Relaxed surfaces of TaTi6C7 (R-3)

Miller indices refer to the conventional cell with roughly a = 8.1 Å, c = 7.5 Å. A slab's termination, or an adsorbate's site, needn't be the most stable one. Unless it was free, the lattice is the bulk crystal's, which may come from another functional.

A (3-2-12) slab (28 C, 4 Ta and 24 Ti atoms), relaxed in RPBE:
56
Lattice="6.9269 0 0 -1.388 9.6996 0 0 0 21.4927" pbc="T T F"
C 4.851 0.691 7.431
C 0.69 2.077 7.429
C 3.461 3.462 7.425
C -0.693 4.844 7.411
C 2.083 6.236 7.413
C 4.841 7.625 7.417
C 0.692 9.014 7.416
Ti 2.769 1.379 7.547
Ti 5.548 2.764 7.546
Ti 1.379 4.152 7.549
Ti 4.151 5.547 7.55
Ti 6.923 0.009 7.555
Ta 0.001 6.93 7.564
Ti 2.776 8.319 7.557
C -0.001 0.004 9.639
C 2.769 1.373 9.646
C 5.552 2.77 9.646
C 1.373 4.16 9.649
C 4.154 5.555 9.647
C 0 6.927 9.639
C 2.771 8.314 9.649
Ti 4.847 0.688 9.66
Ti 0.684 2.079 9.662
Ta 3.463 3.462 9.667
Ti -0.688 4.837 9.681
Ti 2.086 6.242 9.687
Ti 4.83 7.62 9.676
Ti 0.704 9.022 9.675
Ta 0.001 0.002 11.826
C 4.838 0.695 11.847
Ti 2.78 1.386 11.831
C 0.694 2.092 11.847
Ti 5.543 2.777 11.833
Ti 1.372 4.142 11.818
C 6.231 4.85 11.843
Ti 4.173 5.544 11.817
Ti -0.01 6.923 11.805
C 4.848 7.61 11.845
Ti 2.763 8.327 11.812
C 0.703 9.004 11.844
C 3.464 3.461 11.854
C 2.075 6.238 11.854
Ti 4.843 0.7 13.946
Ti 0.695 2.086 13.945
Ti 3.467 3.456 13.937
Ti 6.227 4.845 13.936
Ta 2.075 6.235 13.929
Ti 4.852 7.617 13.943
Ti 0.697 9.012 13.943
C 0.002 0.003 14.068
C 2.773 1.387 14.064
C 5.539 2.773 14.062
C 1.383 4.15 14.076
C 4.161 5.539 14.075
C -0.007 6.928 14.08
C 2.769 8.321 14.081

A (3-2-12) slab with H added as an adsorbate (28 C, 1 H, 4 Ta and 24 Ti atoms), relaxed in RPBE with the first 28 atoms held:
57
Lattice="6.9269 0 0 -1.388 9.6996 0 0 0 21.4927" pbc="T T F"
C 4.851 0.691 6.181
C 0.69 2.077 6.179
C 3.461 3.462 6.175
C -0.693 4.844 6.161
C 2.083 6.236 6.163
C 4.841 7.625 6.167
C 0.692 9.014 6.166
Ti 6.923 0.009 6.305
Ti 2.769 1.379 6.297
Ti 5.548 2.764 6.296
Ti 1.379 4.152 6.299
Ti 4.151 5.547 6.3
Ta 0.001 6.93 6.314
Ti 2.776 8.319 6.307
C -0.001 0.004 8.389
Ti 4.847 0.688 8.41
C 2.769 1.373 8.396
Ti 0.684 2.079 8.412
C 5.552 2.77 8.396
Ta 3.463 3.462 8.417
C 1.373 4.16 8.399
Ti -0.688 4.837 8.431
C 4.154 5.555 8.397
Ti 2.086 6.242 8.437
C 0 6.927 8.389
Ti 4.83 7.62 8.426
C 2.771 8.314 8.399
Ti 0.704 9.022 8.425
Ti -0.008 6.931 10.544
C 4.837 0.698 10.607
Ti 2.782 1.38 10.573
C 0.691 2.091 10.605
Ti 5.543 2.779 10.591
C 3.467 3.462 10.612
Ti 1.37 4.146 10.562
C 6.231 4.848 10.602
Ti 4.172 5.548 10.565
C 2.076 6.241 10.601
C 4.847 7.61 10.592
Ti 2.761 8.32 10.552
C 0.701 9.001 10.591
Ta -1.388 9.697 10.573
Ti 4.828 0.648 12.688
Ti 0.739 2.064 12.685
Ti 3.423 3.475 12.676
Ti -0.687 4.896 12.675
Ta 2.077 6.24 12.675
Ti 4.85 7.618 12.689
Ti 0.691 9.008 12.689
C 2.76 1.38 12.815
C 1.391 4.154 12.828
C 4.157 5.55 12.825
C -0.01 6.926 12.834
C 2.768 8.323 12.838
C -1.384 9.69 12.819
C 5.538 2.77 12.882
H 5.58 2.825 14.006
